Relaxed structures from a DFT study of Sn on Si's site next to interstitial Si in Si (Fd-3m)

They can include metastable forms and reference structures, such as a clean host or a free molecule. Learned potentials proposed many of the starting structures, and made any amorphous part.

A periodic cell (Si216Sn), relaxed in HSE06:
217
Lattice="16.3327 0 0 0 0 16.3327 0 -16.3327 0" pbc="T T T"
Si 0.686 -15.649 0.686
Si 6.143 -15.645 0.7
Si 11.569 -15.647 0.681
Si 3.406 -12.921 0.695
Si 8.847 -12.924 0.677
Si 14.295 -12.917 0.689
Si 0.686 -10.206 0.683
Si 6.127 -10.204 0.682
Si 11.567 -10.207 0.682
Si 3.407 -7.485 0.68
Si 8.847 -7.484 0.68
Si 14.294 -7.498 0.692
Si 0.688 -4.766 0.685
Si 6.12 -4.764 0.687
Si 11.569 -4.764 0.678
Si 3.413 -2.04 0.693
Si 8.85 -2.04 0.68
Si 14.296 -2.041 0.682
Si 4.764 -14.291 2.049
Si 10.202 -14.286 2.036
Si 15.653 -14.288 2.041
Si 2.043 -11.563 2.05
Si 7.485 -11.567 2.042
Si 12.928 -11.561 2.035
Si 15.655 -8.859 2.042
Si 4.765 -8.845 2.043
Si 10.206 -8.845 2.04
Si 2.046 -6.128 2.043
Si 7.486 -6.125 2.041
Si 12.931 -6.126 2.039
Si 4.763 -3.407 2.043
Si 10.207 -3.406 2.036
Si 15.655 -3.406 2.041
Si 2.043 -0.68 2.046
Si 7.484 -0.682 2.04
Si 12.93 -0.678 2.037
Si 3.4 -15.653 3.408
Si 8.823 -15.643 3.381
Si 14.287 -15.647 3.397
Si 0.68 -12.929 3.403
Si 6.121 -12.925 3.405
Si 11.562 -12.912 3.384
Si 3.403 -10.204 3.407
Si 8.844 -10.203 3.401
Si 14.291 -10.217 3.395
Si 0.684 -7.5 3.39
Si 6.126 -7.485 3.403
Si 11.568 -7.485 3.399
Si 3.412 -4.768 3.4
Si 8.845 -4.763 3.398
Si 14.292 -4.767 3.398
Si 0.682 -2.045 3.402
Si 6.112 -2.041 3.395
Si 11.562 -2.039 3.39
Si 12.917 -14.269 4.732
Si 12.926 -8.864 4.744
Si 15.652 -6.149 4.738
Si 2.05 -3.412 4.75
Si 7.463 -3.408 4.743
Si 10.162 -0.683 4.714
Si 2.038 -14.29 4.765
Si 7.476 -14.289 4.762
Si 4.761 -11.566 4.766
Si 10.201 -11.566 4.76
Si 15.648 -11.572 4.76
Si 2.041 -8.849 4.766
Si 7.485 -8.844 4.764
Si 4.763 -6.13 4.767
Si 10.209 -6.122 4.761
Si 12.928 -3.397 4.75
Si 4.755 -0.685 4.769
Si 15.644 -0.684 4.754
Si 11.484 -15.604 6.021
Si 0.669 -15.653 6.117
Si 6.116 -15.651 6.124
Si 3.399 -12.93 6.126
Si 8.83 -12.917 6.119
Si 14.282 -12.929 6.115
Si 0.679 -10.214 6.121
Si 6.121 -10.202 6.123
Si 11.565 -10.208 6.12
Si 3.403 -7.492 6.126
Si 8.848 -7.482 6.123
Si 14.292 -7.516 6.092
Si 0.701 -4.8 6.075
Si 6.122 -4.766 6.123
Si 11.572 -4.757 6.117
Si 3.395 -2.053 6.132
Si 8.809 -2.039 6.087
Si 14.267 -2.021 6.118
Si 12.933 -6.164 7.442
Si 10.161 -3.397 7.438
Si 15.668 -3.424 7.409
Si 12.838 -0.589 7.355
Si 4.761 -14.287 7.487
Si 10.186 -14.277 7.472
Si 15.654 -14.281 7.473
Si 2.039 -11.571 7.487
Si 7.477 -11.56 7.483
Si 12.927 -11.567 7.481
Si 15.654 -8.853 7.48
Si 4.763 -8.849 7.487
Si 10.207 -8.844 7.484
Si 2.05 -6.131 7.482
Si 7.486 -6.125 7.486
Si 4.764 -3.412 7.491
Si 2.048 -0.655 7.483
Si 7.476 -0.679 7.481
Si 14.154 -15.556 8.746
Si 14.406 -4.887 8.732
Si 11.44 -1.906 8.703
Si 8.814 -15.621 8.84
Si 6.116 -12.918 8.846
Si 11.548 -12.915 8.836
Si 3.41 -10.218 8.848
Si 8.843 -10.205 8.843
Si 14.291 -10.209 8.843
Si 0.71 -7.516 8.839
Si 6.135 -7.498 8.846
Si 11.573 -7.488 8.846
Si 8.845 -4.759 8.846
Si 0.767 -2.15 8.768
Si 6.122 -2.043 8.846
Si 3.413 -15.649 8.859
Si 0.677 -12.93 8.85
Si 3.432 -4.797 8.852
Si 14.816 -1.359 9.371
Sn 12.891 -3.417 10.139
Si 2.07 -14.261 10.205
Si 7.469 -14.27 10.209
Si 12.897 -14.252 10.22
Si 4.769 -11.564 10.214
Si 10.198 -11.56 10.204
Si 15.653 -11.565 10.208
Si 2.059 -8.863 10.21
Si 7.479 -8.862 10.208
Si 12.931 -8.85 10.206
Si 10.179 -6.154 10.207
Si 15.692 -6.173 10.201
Si 4.785 -6.147 10.212
Si 2.09 -3.42 10.233
Si 7.482 -3.404 10.207
Si 4.774 -0.681 10.217
Si 10.162 -0.644 10.196
Si 0.202 -1.32 11.035
Si 6.128 -15.644 11.575
Si 11.552 -15.637 11.558
Si 3.42 -12.919 11.58
Si 8.843 -12.921 11.568
Si 14.29 -12.918 11.571
Si 0.685 -10.209 11.571
Si 6.124 -10.209 11.573
Si 11.566 -10.207 11.566
Si 3.41 -7.492 11.571
Si 8.828 -7.505 11.568
Si 14.291 -7.49 11.567
Si 0.69 -4.775 11.559
Si 6.127 -4.767 11.572
Si 3.415 -2.018 11.597
Si 8.843 -2.042 11.564
Si 0.803 -15.531 11.697
Si 11.463 -4.867 11.684
Si 14.342 -2.004 11.755
Si 4.78 -14.282 12.944
Si 10.202 -14.282 12.932
Si 2.046 -11.566 12.935
Si 7.49 -11.561 12.934
Si 12.929 -11.561 12.932
Si 4.767 -8.848 12.935
Si 10.209 -8.846 12.929
Si 15.655 -8.847 12.931
Si 2.047 -6.129 12.931
Si 7.488 -6.124 12.932
Si 4.775 -3.398 12.936
Si 7.489 -0.678 12.932
Si 15.639 -14.256 12.962
Si 12.937 -6.156 12.966
Si 10.177 -3.397 12.963
Si 15.708 -3.434 12.986
Si 2.133 -0.625 13.02
Si 12.924 -0.601 12.969
Si 8.85 -15.651 14.292
Si 14.3 -15.618 14.333
Si 0.691 -12.918 14.309
Si 6.137 -12.921 14.296
Si 11.569 -12.924 14.291
Si 3.408 -10.208 14.296
Si 8.849 -10.202 14.291
Si 14.296 -10.208 14.294
Si 0.685 -7.489 14.294
Si 6.127 -7.484 14.292
Si 11.573 -7.508 14.309
Si 3.406 -4.759 14.292
Si 8.83 -4.763 14.315
Si 14.301 -4.789 14.323
Si 0.722 -2.027 14.308
Si 6.134 -2.04 14.3
Si 11.584 -2.043 14.289
Si 3.48 -15.628 14.372
Si 10.216 -0.679 15.649
Si 2.053 -14.282 15.671
Si 7.491 -14.289 15.655
Si 12.927 -14.267 15.672
Si 4.768 -11.569 15.658
Si 10.207 -11.563 15.651
Si 15.658 -11.562 15.66
Si 12.934 -8.858 15.664
Si 2.047 -8.847 15.654
Si 7.487 -8.844 15.653
Si 4.765 -6.123 15.651
Si 10.211 -6.127 15.652
Si 15.661 -6.145 15.674
Si 2.058 -3.4 15.669
Si 7.478 -3.403 15.668
Si 12.939 -3.407 15.656
Si 4.805 -0.684 15.695
Si 15.664 -0.683 15.659

A periodic cell (Si216Sn, charge +1, net moment 1 μB), relaxed in HSE06:
217
Lattice="16.3327 0 0 0 0 16.3327 0 -16.3327 0" pbc="T T T"
Si 0.683 -15.651 0.685
Si 6.135 -15.65 0.688
Si 11.565 -15.652 0.682
Si 3.408 -12.928 0.681
Si 8.837 -12.929 0.69
Si 14.291 -12.927 0.686
Si 0.685 -10.202 0.685
Si 6.123 -10.207 0.683
Si 11.564 -10.208 0.688
Si 3.404 -7.487 0.681
Si 8.845 -7.486 0.682
Si 14.289 -7.485 0.701
Si 0.681 -4.772 0.69
Si 6.125 -4.767 0.68
Si 11.565 -4.766 0.685
Si 3.405 -2.044 0.685
Si 8.84 -2.045 0.687
Si 14.287 -2.044 0.683
Si 4.769 -14.289 2.039
Si 10.205 -14.289 2.04
Si 15.654 -14.289 2.042
Si 2.045 -11.568 2.04
Si 7.48 -11.567 2.047
Si 12.928 -11.568 2.044
Si 15.653 -8.85 2.04
Si 4.763 -8.847 2.043
Si 10.204 -8.845 2.045
Si 2.045 -6.13 2.043
Si 7.485 -6.126 2.042
Si 12.925 -6.122 2.047
Si 4.766 -3.407 2.041
Si 10.205 -3.405 2.043
Si 15.652 -3.404 2.04
Si 2.045 -0.681 2.041
Si 7.487 -0.682 2.04
Si 12.927 -0.68 2.041
Si 3.41 -15.652 3.396
Si 8.839 -15.65 3.392
Si 14.29 -15.652 3.397
Si 0.684 -12.927 3.398
Si 6.123 -12.929 3.404
Si 11.565 -12.929 3.399
Si 3.405 -10.21 3.402
Si 8.845 -10.207 3.404
Si 14.29 -10.201 3.395
Si 0.685 -7.498 3.393
Si 6.125 -7.487 3.402
Si 11.567 -7.485 3.404
Si 3.407 -4.769 3.399
Si 8.847 -4.767 3.403
Si 14.292 -4.767 3.398
Si 0.684 -2.046 3.397
Si 6.135 -2.046 3.393
Si 11.567 -2.043 3.399
Si 15.659 -11.55 4.745
Si 15.652 -6.144 4.74
Si 4.785 -0.679 4.742
Si 10.187 -0.686 4.744
Si 2.053 -14.285 4.754
Si 7.488 -14.289 4.759
Si 12.928 -14.291 4.755
Si 4.764 -11.569 4.763
Si 10.208 -11.568 4.762
Si 2.044 -8.849 4.76
Si 7.485 -8.847 4.764
Si 12.929 -8.845 4.76
Si 4.765 -6.128 4.762
Si 10.206 -6.127 4.764
Si 2.047 -3.407 4.755
Si 7.486 -3.407 4.761
Si 12.926 -3.412 4.755
Si 15.653 -0.682 4.75
Si 0.691 -15.657 6.099
Si 6.131 -15.652 6.117
Si 11.535 -15.646 6.09
Si 3.404 -12.926 6.123
Si 8.846 -12.928 6.12
Si 14.285 -12.898 6.086
Si 0.685 -10.204 6.12
Si 6.125 -10.21 6.123
Si 11.566 -10.203 6.118
Si 3.407 -7.492 6.12
Si 8.846 -7.487 6.123
Si 14.291 -7.485 6.118
Si 0.689 -4.799 6.089
Si 6.128 -4.769 6.121
Si 11.568 -4.766 6.124
Si 14.304 -2.06 6.102
Si 3.437 -2.047 6.09
Si 8.843 -2.044 6.122
Si 15.656 -14.259 7.414
Si 15.654 -3.457 7.439
Si 12.842 -0.752 7.405
Si 2.096 -0.67 7.432
Si 4.773 -14.285 7.474
Si 10.2 -14.291 7.482
Si 2.047 -11.561 7.48
Si 7.488 -11.568 7.482
Si 12.934 -11.556 7.476
Si 4.767 -8.849 7.483
Si 10.207 -8.846 7.483
Si 15.656 -8.841 7.475
Si 2.048 -6.134 7.48
Si 7.484 -6.13 7.483
Si 12.929 -6.128 7.482
Si 4.772 -3.407 7.481
Si 10.195 -3.416 7.482
Si 7.486 -0.681 7.482
Si 14.157 -15.603 8.651
Si 0.842 -2.189 8.685
Si 3.429 -15.657 8.836
Si 8.843 -15.651 8.844
Si 6.129 -12.927 8.843
Si 11.545 -12.894 8.829
Si 3.407 -10.204 8.842
Si 8.843 -10.202 8.842
Si 14.281 -10.183 8.836
Si 0.685 -7.489 8.842
Si 6.134 -7.498 8.842
Si 11.562 -7.483 8.844
Si 3.438 -4.799 8.839
Si 8.837 -4.772 8.846
Si 14.295 -4.776 8.848
Si 6.131 -2.046 8.843
Si 0.664 -12.93 8.864
Si 11.543 -2.066 8.86
Si 2.113 -14.259 10.203
Si 7.485 -14.289 10.206
Si 12.876 -14.255 10.229
Si 10.191 -11.556 10.211
Si 4.783 -11.55 10.201
Si 15.644 -11.514 10.216
Si 7.487 -8.85 10.207
Si 2.052 -8.841 10.204
Si 12.923 -8.836 10.209
Si 4.787 -6.144 10.209
Si 10.185 -6.143 10.206
Si 15.653 -6.136 10.207
Si 2.089 -3.457 10.206
Si 12.885 -3.46 10.208
Si 7.487 -3.404 10.208
Sn 15.658 -0.858 10.202
Si 4.777 -0.682 10.207
Si 10.197 -0.68 10.207
Si 15.405 -14.54 10.455
Si 6.13 -15.652 11.571
Si 11.557 -15.663 11.58
Si 3.442 -12.898 11.575
Si 8.842 -12.927 11.569
Si 14.213 -12.774 11.647
Si 0.691 -10.183 11.579
Si 6.132 -10.201 11.57
Si 11.534 -10.172 11.562
Si 3.41 -7.485 11.569
Si 8.826 -7.485 11.571
Si 14.287 -7.485 11.573
Si 0.679 -4.776 11.565
Si 6.13 -4.767 11.568
Si 11.534 -4.799 11.576
Si 3.425 -2.06 11.556
Si 8.844 -2.044 11.573
Si 0.877 -15.603 11.702
Si 14.149 -2.192 11.712
Si 4.773 -14.291 12.932
Si 10.2 -14.285 12.932
Si 2.052 -11.556 12.926
Si 7.484 -11.568 12.932
Si 4.767 -8.845 12.931
Si 10.184 -8.831 12.938
Si 15.651 -8.836 12.937
Si 2.045 -6.128 12.931
Si 7.48 -6.122 12.935
Si 12.923 -6.133 12.937
Si 4.773 -3.412 12.934
Si 10.201 -3.406 12.934
Si 7.487 -0.681 12.933
Si 15.631 -14.255 12.984
Si 12.842 -11.467 13.019
Si 15.652 -3.46 12.975
Si 2.122 -0.752 13.018
Si 12.891 -0.681 12.969
Si 8.845 -15.652 14.295
Si 14.28 -15.663 14.303
Si 3.437 -15.646 14.325
Si 0.699 -12.895 14.315
Si 6.128 -12.929 14.295
Si 11.543 -12.931 14.317
Si 3.409 -10.203 14.294
Si 8.839 -10.208 14.296
Si 14.298 -10.172 14.326
Si 0.683 -7.483 14.298
Si 6.123 -7.485 14.293
Si 11.562 -7.487 14.298
Si 3.403 -4.766 14.292
Si 8.843 -4.766 14.295
Si 14.284 -4.799 14.326
Si 0.667 -2.066 14.317
Si 6.128 -2.043 14.293
Si 11.541 -2.047 14.319
Si 2.045 -14.291 15.66
Si 7.487 -14.289 15.655
Si 12.928 -14.285 15.66
Si 4.766 -11.568 15.653
Si 10.19 -11.563 15.67
Si 15.649 -11.556 15.669
Si 2.045 -8.846 15.653
Si 7.482 -8.845 15.656
Si 12.922 -8.831 15.676
Si 4.764 -6.127 15.654
Si 10.204 -6.124 15.656
Si 15.654 -6.143 15.675
Si 2.046 -3.416 15.666
Si 7.485 -3.405 15.655
Si 12.926 -3.406 15.659
Si 4.783 -0.686 15.673
Si 10.192 -0.68 15.668
Si 15.653 -0.68 15.663

A periodic cell (Si216Sn, charge +2), relaxed in HSE06:
217
Lattice="16.3327 0 0 0 0 16.3327 0 -16.3327 0" pbc="T T T"
Si 0.683 -15.651 0.687
Si 6.133 -15.651 0.689
Si 11.563 -15.655 0.685
Si 3.408 -12.926 0.683
Si 8.842 -12.929 0.686
Si 14.289 -12.928 0.688
Si 0.686 -10.201 0.687
Si 6.126 -10.206 0.682
Si 11.565 -10.207 0.685
Si 3.406 -7.484 0.681
Si 8.845 -7.486 0.682
Si 14.288 -7.49 0.696
Si 0.681 -4.768 0.686
Si 6.125 -4.766 0.68
Si 11.564 -4.767 0.685
Si 3.406 -2.044 0.684
Si 8.838 -2.046 0.69
Si 14.286 -2.045 0.685
Si 4.767 -14.289 2.041
Si 10.205 -14.289 2.042
Si 15.652 -14.29 2.042
Si 2.046 -11.567 2.04
Si 7.486 -11.566 2.042
Si 12.926 -11.567 2.043
Si 15.652 -8.85 2.042
Si 4.766 -8.845 2.04
Si 10.206 -8.845 2.043
Si 2.046 -6.125 2.039
Si 7.486 -6.125 2.042
Si 12.926 -6.125 2.044
Si 4.767 -3.406 2.041
Si 10.205 -3.406 2.043
Si 15.652 -3.404 2.042
Si 2.045 -0.682 2.041
Si 7.486 -0.682 2.042
Si 12.926 -0.682 2.042
Si 3.408 -15.655 3.398
Si 8.839 -15.651 3.394
Si 14.289 -15.651 3.396
Si 0.683 -12.928 3.395
Si 6.13 -12.929 3.397
Si 11.564 -12.926 3.4
Si 3.407 -10.207 3.398
Si 8.846 -10.206 3.401
Si 14.286 -10.201 3.396
Si 0.684 -7.49 3.388
Si 6.126 -7.486 3.401
Si 11.566 -7.484 3.402
Si 3.407 -4.767 3.398
Si 8.847 -4.766 3.403
Si 14.291 -4.768 3.397
Si 0.686 -2.045 3.398
Si 6.134 -2.046 3.394
Si 11.566 -2.044 3.399
Si 15.658 -11.554 4.743
Si 2.05 -8.837 4.749
Si 15.651 -6.142 4.742
Si 4.783 -0.68 4.744
Si 10.188 -0.688 4.744
Si 15.65 -0.683 4.75
Si 2.047 -14.286 4.753
Si 7.486 -14.289 4.761
Si 12.926 -14.293 4.753
Si 4.776 -11.563 4.751
Si 10.205 -11.567 4.761
Si 7.488 -8.845 4.761
Si 12.928 -8.844 4.76
Si 4.767 -6.124 4.76
Si 10.207 -6.126 4.763
Si 2.046 -3.407 4.755
Si 7.487 -3.406 4.76
Si 12.925 -3.412 4.754
Si 0.694 -15.667 6.105
Si 6.13 -15.655 6.119
Si 11.535 -15.645 6.09
Si 3.425 -12.937 6.103
Si 8.844 -12.926 6.119
Si 14.272 -12.891 6.09
Si 0.675 -10.185 6.102
Si 6.13 -10.207 6.121
Si 11.56 -10.198 6.115
Si 3.409 -7.487 6.119
Si 8.847 -7.484 6.122
Si 14.288 -7.483 6.117
Si 0.688 -4.796 6.091
Si 6.129 -4.767 6.12
Si 11.568 -4.766 6.124
Si 3.438 -2.051 6.09
Si 14.304 -2.06 6.103
Si 8.843 -2.044 6.122
Si 15.657 -14.253 7.412
Si 2.108 -11.503 7.419
Si 15.652 -3.456 7.442
Si 2.091 -0.684 7.437
Si 12.849 -0.744 7.404
Si 4.775 -14.286 7.481
Si 10.197 -14.293 7.481
Si 7.488 -11.567 7.482
Si 12.922 -11.551 7.477
Si 4.778 -8.837 7.477
Si 10.204 -8.844 7.483
Si 15.657 -8.834 7.478
Si 2.049 -6.131 7.479
Si 7.488 -6.125 7.482
Si 12.928 -6.126 7.483
Si 4.773 -3.407 7.481
Si 10.199 -3.412 7.48
Si 7.486 -0.682 7.482
Si 14.15 -15.605 8.706
Si 0.827 -2.184 8.7
Si 3.423 -15.667 8.833
Si 8.841 -15.651 8.845
Si 6.132 -12.928 8.845
Si 11.534 -12.891 8.828
Si 0.734 -12.849 8.793
Si 8.841 -10.201 8.842
Si 14.274 -10.179 8.829
Si 0.685 -7.482 8.843
Si 6.14 -7.49 8.844
Si 11.562 -7.483 8.844
Si 3.437 -4.796 8.839
Si 8.841 -4.768 8.847
Si 14.293 -4.775 8.849
Si 6.13 -2.045 8.842
Si 3.426 -10.185 8.852
Si 11.547 -2.06 8.86
Si 2.115 -14.253 10.203
Si 7.486 -14.29 10.208
Si 12.857 -14.253 10.212
Si 15.653 -14.333 10.209
Si 4.785 -11.554 10.202
Si 10.187 -11.554 10.214
Si 15.652 -11.501 10.208
Si 7.486 -8.85 10.208
Si 2.05 -8.834 10.203
Si 12.922 -8.834 10.213
Si 4.786 -6.142 10.209
Si 10.186 -6.142 10.207
Si 15.652 -6.133 10.208
Si 2.086 -3.456 10.208
Si 12.886 -3.456 10.207
Si 7.486 -3.404 10.208
Sn 15.652 -0.835 10.208
Si 4.778 -0.683 10.21
Si 10.194 -0.683 10.206
Si 6.131 -15.651 11.571
Si 11.549 -15.667 11.583
Si 3.438 -12.891 11.588
Si 8.84 -12.928 11.571
Si 14.237 -12.849 11.623
Si 0.698 -10.179 11.587
Si 6.131 -10.201 11.574
Si 11.546 -10.185 11.563
Si 3.41 -7.483 11.572
Si 8.832 -7.49 11.572
Si 14.287 -7.482 11.573
Si 0.679 -4.775 11.567
Si 6.13 -4.768 11.569
Si 11.535 -4.796 11.577
Si 3.425 -2.06 11.556
Si 8.842 -2.045 11.574
Si 0.822 -15.605 11.71
Si 14.144 -2.185 11.716
Si 4.775 -14.293 12.934
Si 10.197 -14.286 12.935
Si 2.05 -11.551 12.939
Si 7.484 -11.567 12.934
Si 4.767 -8.844 12.932
Si 10.194 -8.837 12.939
Si 15.647 -8.834 12.938
Si 2.044 -6.126 12.933
Si 7.483 -6.125 12.934
Si 12.923 -6.131 12.937
Si 4.773 -3.412 12.935
Si 10.199 -3.407 12.934
Si 7.486 -0.682 12.934
Si 15.648 -14.253 13.003
Si 12.864 -11.503 12.996
Si 15.653 -3.456 12.974
Si 2.123 -0.744 13.012
Si 12.881 -0.684 12.979
Si 8.842 -15.654 14.297
Si 14.277 -15.667 14.311
Si 3.437 -15.645 14.326
Si 0.7 -12.891 14.326
Si 6.127 -12.926 14.296
Si 11.547 -12.937 14.313
Si 3.412 -10.197 14.301
Si 8.842 -10.207 14.295
Si 14.297 -10.185 14.314
Si 0.684 -7.483 14.298
Si 6.125 -7.484 14.294
Si 11.563 -7.487 14.297
Si 3.404 -4.766 14.292
Si 8.842 -4.767 14.296
Si 14.283 -4.796 14.325
Si 0.667 -2.06 14.313
Si 11.534 -2.051 14.326
Si 6.129 -2.044 14.294
Si 2.046 -14.293 15.663
Si 7.485 -14.289 15.655
Si 12.925 -14.286 15.663
Si 4.767 -11.567 15.655
Si 10.196 -11.563 15.664
Si 15.646 -11.554 15.673
Si 2.044 -8.844 15.656
Si 7.484 -8.845 15.655
Si 12.922 -8.837 15.667
Si 4.765 -6.126 15.653
Si 10.205 -6.124 15.656
Si 15.653 -6.142 15.674
Si 2.047 -3.412 15.662
Si 7.485 -3.406 15.655
Si 12.926 -3.407 15.661
Si 4.783 -0.688 15.672
Si 10.188 -0.68 15.672
Si 15.655 -0.683 15.666

A periodic cell (Si216Sn, charge +2), relaxed in HSE06:
217
Lattice="16.3327 0 0 0 0 16.3327 0 -16.3327 0" pbc="T T T"
Si 0.681 -15.654 0.688
Si 6.132 -15.653 0.69
Si 11.562 -15.657 0.687
Si 3.407 -12.928 0.684
Si 8.84 -12.932 0.687
Si 14.288 -12.93 0.689
Si 0.684 -10.203 0.688
Si 6.125 -10.208 0.683
Si 11.564 -10.209 0.687
Si 3.404 -7.486 0.682
Si 8.844 -7.488 0.683
Si 14.287 -7.493 0.697
Si 0.679 -4.77 0.687
Si 6.123 -4.769 0.682
Si 11.563 -4.769 0.686
Si 3.404 -2.046 0.686
Si 8.837 -2.049 0.691
Si 14.285 -2.048 0.687
Si 4.765 -14.292 2.042
Si 10.204 -14.292 2.043
Si 15.651 -14.292 2.043
Si 2.044 -11.569 2.041
Si 7.485 -11.568 2.043
Si 12.925 -11.569 2.045
Si 15.651 -8.852 2.043
Si 4.765 -8.847 2.041
Si 10.204 -8.847 2.045
Si 2.045 -6.127 2.041
Si 7.485 -6.127 2.043
Si 12.925 -6.127 2.045
Si 4.766 -3.408 2.042
Si 10.203 -3.408 2.044
Si 15.651 -3.406 2.043
Si 2.044 -0.684 2.043
Si 7.485 -0.685 2.043
Si 12.925 -0.684 2.043
Si 3.407 -15.657 3.399
Si 8.837 -15.653 3.396
Si 14.288 -15.654 3.398
Si 0.681 -12.93 3.397
Si 6.129 -12.932 3.399
Si 11.562 -12.928 3.401
Si 3.406 -10.209 3.399
Si 8.844 -10.208 3.403
Si 14.285 -10.203 3.398
Si 0.682 -7.493 3.389
Si 6.125 -7.488 3.402
Si 11.565 -7.486 3.404
Si 3.406 -4.769 3.399
Si 8.846 -4.769 3.404
Si 14.29 -4.77 3.398
Si 0.684 -2.047 3.399
Si 6.133 -2.049 3.395
Si 11.565 -2.046 3.4
Si 15.657 -11.557 4.744
Si 15.65 -6.144 4.743
Si 4.782 -0.682 4.745
Si 10.187 -0.69 4.745
Si 2.045 -14.288 4.754
Si 7.485 -14.292 4.762
Si 12.924 -14.295 4.754
Si 4.775 -11.566 4.753
Si 10.204 -11.569 4.762
Si 2.049 -8.839 4.751
Si 7.486 -8.847 4.763
Si 12.926 -8.846 4.761
Si 4.766 -6.127 4.762
Si 10.206 -6.128 4.764
Si 2.045 -3.41 4.756
Si 7.486 -3.408 4.762
Si 12.923 -3.414 4.756
Si 15.649 -0.685 4.751
Si 0.693 -15.669 6.106
Si 6.128 -15.657 6.12
Si 11.533 -15.647 6.092
Si 3.423 -12.939 6.104
Si 8.843 -12.928 6.121
Si 14.271 -12.893 6.091
Si 0.674 -10.187 6.103
Si 6.128 -10.209 6.122
Si 11.558 -10.2 6.117
Si 3.408 -7.489 6.12
Si 8.845 -7.486 6.123
Si 14.287 -7.485 6.119
Si 0.687 -4.799 6.092
Si 6.128 -4.769 6.121
Si 11.567 -4.768 6.125
Si 3.436 -2.053 6.091
Si 14.303 -2.062 6.104
Si 8.842 -2.046 6.123
Si 15.655 -14.255 7.414
Si 2.107 -11.506 7.421
Si 15.65 -3.458 7.443
Si 2.09 -0.686 7.438
Si 12.847 -0.747 7.406
Si 4.774 -14.288 7.482
Si 10.196 -14.295 7.483
Si 7.486 -11.569 7.483
Si 12.92 -11.553 7.479
Si 4.777 -8.84 7.479
Si 10.203 -8.846 7.485
Si 15.656 -8.836 7.479
Si 2.047 -6.133 7.48
Si 7.487 -6.127 7.483
Si 12.926 -6.128 7.485
Si 4.772 -3.41 7.483
Si 10.197 -3.414 7.482
Si 7.485 -0.684 7.483
Si 14.149 -15.608 8.707
Si 0.826 -2.187 8.702
Si 3.422 -15.669 8.834
Si 8.839 -15.654 8.846
Si 0.733 -12.851 8.794
Si 6.131 -12.93 8.846
Si 11.533 -12.893 8.829
Si 8.839 -10.203 8.843
Si 14.272 -10.181 8.831
Si 0.683 -7.484 8.844
Si 6.139 -7.493 8.845
Si 11.56 -7.485 8.845
Si 3.435 -4.799 8.84
Si 8.84 -4.77 8.848
Si 6.128 -2.048 8.843
Si 3.425 -10.187 8.854
Si 14.292 -4.777 8.85
Si 11.546 -2.062 8.861
Si 2.114 -14.255 10.205
Si 7.485 -14.292 10.209
Si 12.855 -14.255 10.214
Si 15.651 -14.335 10.209
Si 4.783 -11.557 10.203
Si 10.186 -11.557 10.215
Si 15.651 -11.503 10.209
Si 7.485 -8.852 10.209
Si 2.048 -8.836 10.205
Si 12.921 -8.836 10.214
Si 4.784 -6.144 10.21
Si 10.185 -6.144 10.209
Si 15.651 -6.135 10.209
Si 2.084 -3.458 10.21
Si 12.885 -3.458 10.209
Si 7.485 -3.406 10.209
Sn 15.651 -0.837 10.209
Si 4.776 -0.685 10.212
Si 10.193 -0.685 10.207
Si 6.13 -15.654 11.572
Si 11.547 -15.669 11.584
Si 3.436 -12.893 11.59
Si 8.838 -12.93 11.572
Si 14.236 -12.851 11.624
Si 0.697 -10.181 11.588
Si 6.13 -10.203 11.575
Si 11.544 -10.187 11.565
Si 3.409 -7.485 11.573
Si 8.831 -7.493 11.573
Si 14.286 -7.484 11.574
Si 0.677 -4.777 11.568
Si 6.129 -4.77 11.57
Si 11.534 -4.799 11.578
Si 3.423 -2.062 11.557
Si 8.841 -2.047 11.575
Si 0.82 -15.608 11.711
Si 14.143 -2.187 11.717
Si 4.773 -14.295 12.936
Si 10.196 -14.288 12.936
Si 2.049 -11.553 12.94
Si 7.483 -11.569 12.935
Si 4.766 -8.846 12.934
Si 10.192 -8.839 12.94
Si 15.646 -8.836 12.939
Si 2.043 -6.128 12.934
Si 7.482 -6.127 12.936
Si 12.922 -6.133 12.938
Si 4.772 -3.414 12.937
Si 10.198 -3.41 12.936
Si 7.484 -0.684 12.935
Si 15.646 -14.255 13.005
Si 12.862 -11.505 12.998
Si 15.651 -3.458 12.975
Si 2.122 -0.747 13.013
Si 12.88 -0.686 12.981
Si 8.841 -15.657 14.298
Si 14.276 -15.669 14.313
Si 3.436 -15.647 14.327
Si 0.699 -12.893 14.327
Si 6.126 -12.928 14.298
Si 11.546 -12.939 14.314
Si 3.411 -10.2 14.302
Si 8.841 -10.209 14.297
Si 14.295 -10.187 14.316
Si 0.682 -7.485 14.3
Si 6.124 -7.486 14.295
Si 11.562 -7.489 14.299
Si 3.403 -4.768 14.294
Si 8.841 -4.769 14.297
Si 14.282 -4.799 14.327
Si 0.666 -2.062 14.314
Si 11.533 -2.053 14.327
Si 6.127 -2.046 14.295
Si 2.045 -14.295 15.664
Si 7.484 -14.292 15.657
Si 12.924 -14.288 15.665
Si 4.765 -11.569 15.656
Si 10.194 -11.566 15.666
Si 15.645 -11.557 15.674
Si 2.043 -8.846 15.657
Si 7.483 -8.847 15.656
Si 12.92 -8.839 15.668
Si 4.763 -6.128 15.655
Si 10.203 -6.127 15.657
Si 15.652 -6.144 15.675
Si 2.046 -3.414 15.663
Si 7.484 -3.408 15.657
Si 12.924 -3.41 15.663
Si 4.782 -0.69 15.673
Si 10.187 -0.682 15.673
Si 15.653 -0.685 15.668
